Relaxed point defects in Sn3Ge5O12 (R-3)

Each is one defect in a periodic cell, named by the atoms that it adds and removes. Nearby atoms may have rearranged, and its site needn't be the most stable one. Unless it was free, the lattice is the bulk crystal's, which may come from another functional.

N in place of one O atom (Ge20NO47Sn12, atomic moments summing to 0.7 μB), loosely relaxed in r2SCAN+rVV10:
80
Lattice="-4.9002 -8.4875 0 -9.8005 0 0 0 -5.6583 -13.7107" pbc="T T T"
Ge -12.27 -12.741 -13.645
Ge -7.367 -7.049 -13.633
O -13.144 -11.372 -12.693
O -8.233 -11.447 -12.675
O -10.471 -9.886 -12.67
O -5.585 -9.91 -12.666
O -8.246 -8.42 -12.686
O -3.331 -8.363 -12.666
O -3.138 -5.654 -12.686
O -5.772 -12.653 -12.637
O -10.676 -12.575 -12.633
O -5.768 -7.214 -12.627
O -10.663 -7.149 -12.635
N -8.069 -5.647 -12.561
Ge -9.77 -5.653 -11.912
Sn -12.236 -9.896 -11.485
Sn -7.367 -9.923 -11.485
Sn -4.916 -5.64 -11.473
Sn -4.897 -11.355 -9.089
Sn -7.358 -7.069 -9.088
Sn -2.415 -7.063 -9.088
Ge -9.793 -11.321 -8.887
O -11.504 -11.331 -7.919
O -6.662 -11.322 -7.889
O -8.946 -9.84 -7.913
O -4.007 -9.797 -7.927
O -11.361 -8.611 -7.893
O -6.461 -8.618 -7.921
O -9.137 -7.087 -7.912
O -4.211 -7.073 -7.927
O -6.459 -5.548 -7.886
O -1.555 -5.521 -7.912
O -8.891 -4.385 -7.91
O -4.034 -4.31 -7.914
Ge -12.24 -9.918 -6.873
Ge -7.354 -9.907 -6.866
Ge -9.801 -8.501 -6.851
Ge -4.893 -8.493 -6.871
Ge -4.888 -5.656 -6.869
Ge -2.448 -4.24 -6.85
Ge -9.794 -5.666 -6.842
Ge -7.333 -4.251 -6.85
O -10.655 -9.848 -5.81
O -5.795 -9.779 -5.807
O -13.129 -8.633 -5.813
O -8.229 -8.609 -5.832
O -10.478 -7.086 -5.795
O -5.555 -7.069 -5.808
O -8.224 -5.542 -5.793
O -3.328 -5.547 -5.833
O -10.684 -4.364 -5.796
O -5.741 -4.316 -5.806
O -8.026 -2.835 -5.834
O -3.184 -2.828 -5.804
Ge -4.895 -2.833 -4.832
Sn -12.273 -7.088 -4.622
Sn -7.328 -7.097 -4.62
Sn -9.789 -2.812 -4.62
Sn -9.855 -8.5 -2.224
Sn -2.452 -4.251 -2.226
Sn -7.32 -4.216 -2.226
Ge -4.88 -8.483 -2.018
O -8.919 -6.958 -1.075
O -4.059 -6.994 -1.05
O -9.14 -4.248 -1.091
O -4.256 -4.236 -1.088
O -4.009 -1.533 -1.068
O -11.568 -8.485 -0.996
O -6.592 -8.49 -1.037
O -11.387 -5.796 -1.042
O -6.469 -5.783 -1.028
O -6.486 -2.672 -1.035
O -1.571 -2.702 -1.024
O -8.952 -1.478 -1.048
Ge -7.367 -7.079 -0.02
Ge -9.81 -5.66 -0.016
Ge -4.899 -5.645 -0.016
Ge -9.791 -2.835 -0.026
Ge -4.911 -2.822 -0.004
Ge -2.463 -1.409 -0.006

N in place of one O atom (Ge20NO47Sn12, charge +1), loosely relaxed in r2SCAN+rVV10:
80
Lattice="-4.9002 -8.4875 0 -9.8005 0 0 0 -5.6583 -13.7107" pbc="T T T"
Ge -7.422 -12.687 -13.7
Ge -4.941 -11.247 -13.707
Ge -2.515 -7.104 -13.678
Ge -12.234 -12.741 -13.625
Ge -7.328 -7.028 -13.604
Ge -9.791 -5.648 -12.992
O -13.164 -11.365 -12.74
O -8.272 -11.409 -12.674
O -10.508 -9.898 -12.678
O -5.628 -9.877 -12.665
O -8.266 -8.41 -12.734
O -3.366 -8.39 -12.66
O -3.167 -5.645 -12.712
O -10.665 -12.571 -12.635
O -5.815 -12.621 -12.581
O -10.707 -7.165 -12.579
O -5.753 -7.194 -12.62
N -8.054 -5.636 -12.506
Sn -12.268 -9.929 -11.453
Sn -7.416 -9.88 -11.451
Sn -4.907 -5.62 -11.423
Sn -4.892 -11.347 -9.08
Sn -7.352 -7.072 -9.082
Sn -2.418 -7.075 -9.08
Ge -9.788 -11.325 -8.869
O -11.496 -11.333 -7.906
O -6.655 -11.325 -7.875
O -8.939 -9.845 -7.901
O -3.997 -9.798 -7.905
O -11.357 -8.614 -7.875
O -6.456 -8.623 -7.902
O -9.127 -7.092 -7.902
O -4.207 -7.078 -7.905
O -6.454 -5.556 -7.873
O -1.551 -5.529 -7.903
O -8.887 -4.384 -7.902
O -4.031 -4.315 -7.903
Ge -12.232 -9.922 -6.855
Ge -7.348 -9.913 -6.852
Ge -4.888 -8.499 -6.855
Ge -4.884 -5.661 -6.854
Ge -9.794 -8.507 -6.845
Ge -9.788 -5.669 -6.843
Ge -7.327 -4.255 -6.847
Ge -2.443 -4.243 -6.848
O -10.646 -9.853 -5.794
O -5.791 -9.782 -5.785
O -13.124 -8.64 -5.788
O -8.225 -8.614 -5.818
O -10.467 -7.089 -5.782
O -5.546 -7.074 -5.784
O -8.221 -5.544 -5.783
O -3.321 -5.547 -5.821
O -10.68 -4.373 -5.784
O -5.737 -4.322 -5.793
O -8.016 -2.843 -5.82
O -3.179 -2.834 -5.791
Ge -4.888 -2.841 -4.83
Sn -12.259 -7.083 -4.641
Sn -7.333 -7.095 -4.636
Sn -9.781 -2.829 -4.64
Sn -9.879 -8.502 -2.27
Sn -7.322 -4.213 -2.258
Sn -2.471 -4.227 -2.258
Ge -4.911 -8.469 -2.189
O -8.922 -6.949 -1.096
O -11.418 -5.806 -1.064
O -9.174 -4.229 -1.125
O -4.298 -4.237 -1.115
O -6.513 -2.637 -1.052
O -4.007 -1.529 -1.082
O -11.584 -8.476 -1.024
O -6.491 -5.78 -1.026
O -1.591 -2.681 -1.028
O -6.429 -8.479 -0.867
O -4.18 -7.124 -0.935
O -9.074 -1.328 -0.929
Ge -9.835 -5.652 -0.042
Ge -9.829 -2.874 -0.019
Ge -4.935 -2.81 -0.016

N in place of one O atom (Ge40NO95Sn24, charge -1), relaxed in r2SCAN+rVV10:
160
Lattice="0 11.3166 6.8554 9.8005 -5.6583 6.8554 9.8005 5.6583 -6.8554" pbc="T T T"
Ge 9.873 5.666 -4.808
Sn 7.375 4.243 -2.257
Sn 12.229 4.252 -2.259
Sn 9.79 8.454 -2.262
O 5.796 1.54 -1.07
O 10.65 1.48 -1.057
O 15.6 1.529 -1.061
O 13.132 2.701 -1.066
O 10.466 4.233 -1.051
O 5.572 4.256 -1.074
O 15.377 4.25 -1.072
O 8.231 5.789 -1.055
O 10.696 6.944 -1.059
O 5.755 7.015 -1.066
O 12.99 8.481 -1.068
O 10.687 10.008 -1.076
O 8.225 11.183 -1.082
O 10.467 12.729 -1.082
O 3.317 2.69 -1.034
O 8.242 2.708 -1.036
O 13.13 5.776 -1.042
O 8.025 8.481 -1.044
Ge 7.349 1.409 -0.009
Ge 12.244 1.413 -0.012
Ge 17.173 1.41 0.001
Ge 4.894 2.834 -0.017
Ge 9.794 2.82 0.004
Ge 14.702 2.826 -0.02
Ge 4.898 5.67 -0.02
Ge 9.797 5.656 0.004
Ge 14.701 5.666 -0.022
Ge 7.343 7.08 -0.004
Ge 12.257 7.072 -0.006
Ge 7.337 9.899 -0.022
Ge 12.251 9.894 -0.024
Ge 9.797 11.311 -0.031
Ge 9.806 14.151 -0.01
Ge 2.422 1.381 0.08
O 6.661 0.006 1.031
O 16.47 0.002 1.029
O 13.799 1.543 1.05
O 6.479 2.715 1.036
O 11.365 2.707 1.026
O 16.257 2.696 1.048
O 1.565 2.788 1.016
O 14.033 4.254 1.04
O 6.459 5.786 1.02
O 16.26 5.78 1.016
O 4.048 7.016 1.039
O 13.849 7.004 1.042
O 6.605 8.494 1.042
O 11.572 8.485 1.017
O 8.895 10.021 1.034
O 13.838 9.956 1.043
O 6.465 11.195 1.018
O 11.357 11.165 1.041
O 9.123 12.719 1.031
O 11.364 14.197 1.028
O 11.507 0.006 1.05
O 8.941 1.477 1.052
O 18.737 1.522 1.058
O 4.035 1.584 1.078
O 9.123 4.238 1.062
O 4.242 4.271 1.05
O 11.368 5.783 1.056
O 8.906 6.957 1.055
O 8.946 15.452 1.062
N 1.745 0.014 1.168
Ge 9.798 0.003 2.022
Ge 4.898 8.489 2.015
Ge 14.696 8.486 2.012
Sn 4.859 0.029 2.246
Sn 14.715 0.022 2.232
Sn 7.321 4.247 2.224
Sn 12.266 4.228 2.221
Sn 17.134 4.238 2.219
Sn 2.466 4.254 2.229
Sn 9.806 8.513 2.219
Sn 7.373 12.713 2.23
Sn 12.228 12.703 2.233
Sn 7.372 -1.41 4.607
Sn 12.24 -1.444 4.637
Sn 9.788 2.815 4.609
Sn 2.48 7.13 4.641
Sn 7.324 7.107 4.621
Sn 12.274 7.086 4.618
Sn 17.138 7.095 4.615
Sn 4.864 11.295 4.638
Sn 14.711 11.293 4.627
Ge 4.898 2.834 4.817
Ge 14.698 2.83 4.819
Ge 9.795 11.319 4.83
O 10.653 -4.152 5.788
O 8.226 -2.935 5.815
O 10.447 -1.408 5.781
O 13.127 0.121 5.816
O 8.228 0.153 5.783
O 10.695 1.302 5.79
O 5.752 1.358 5.791
O 8.023 2.836 5.813
O 12.988 2.829 5.787
O 5.746 4.316 5.792
O 15.543 4.31 5.791
O 10.689 4.368 5.779
O 3.331 5.546 5.822
O 8.227 5.544 5.784
O 13.136 5.543 5.817
O 5.556 7.067 5.8
O 10.478 7.085 5.785
O 15.362 7.065 5.798
O 3.323 8.643 5.848
O 8.237 8.617 5.822
O 13.138 8.627 5.802
O 18.027 8.598 5.818
O 0.865 9.82 5.795
O 5.804 9.769 5.804
O 10.661 9.842 5.797
O 15.609 9.774 5.812
O 3.158 11.317 5.846
O 8.095 11.313 5.804
O 12.934 11.313 5.825
O 17.901 11.311 5.812
Ge 9.793 0.01 6.848
Ge 7.339 1.426 6.85
Ge 12.255 1.42 6.848
Ge 7.338 4.248 6.838
Ge 12.253 4.24 6.837
Ge 9.798 5.663 6.834
Ge 9.802 8.501 6.844
Ge 9.797 -2.831 6.852
Ge 4.891 5.651 6.858
Ge 14.696 5.652 6.857
Ge 4.895 8.491 6.876
Ge 14.705 8.489 6.867
Ge 7.352 9.908 6.867
Ge 12.246 9.91 6.862
Ge 17.177 9.9 6.876
Ge 2.426 9.949 6.956
O 9.107 -1.398 7.896
O 11.36 0.143 7.906
O 8.903 1.311 7.901
O 6.604 2.838 7.898
O 11.568 2.838 7.871
O 13.838 4.307 7.9
O 8.898 4.374 7.894
O 6.465 5.536 7.878
O 11.363 5.525 7.895
O 4.231 7.052 7.925
O 9.137 7.084 7.9
O 14.017 7.065 7.911
O 6.487 8.594 7.91
O 11.363 8.605 7.88
O 16.264 8.606 7.921
O 8.952 9.838 7.908
O 13.807 9.785 7.918
O 4.044 9.755 7.957
Sn 9.805 2.853 9.083
Sn 7.367 7.052 9.09
Sn 12.227 7.065 9.094
Ge 9.828 5.658 11.711
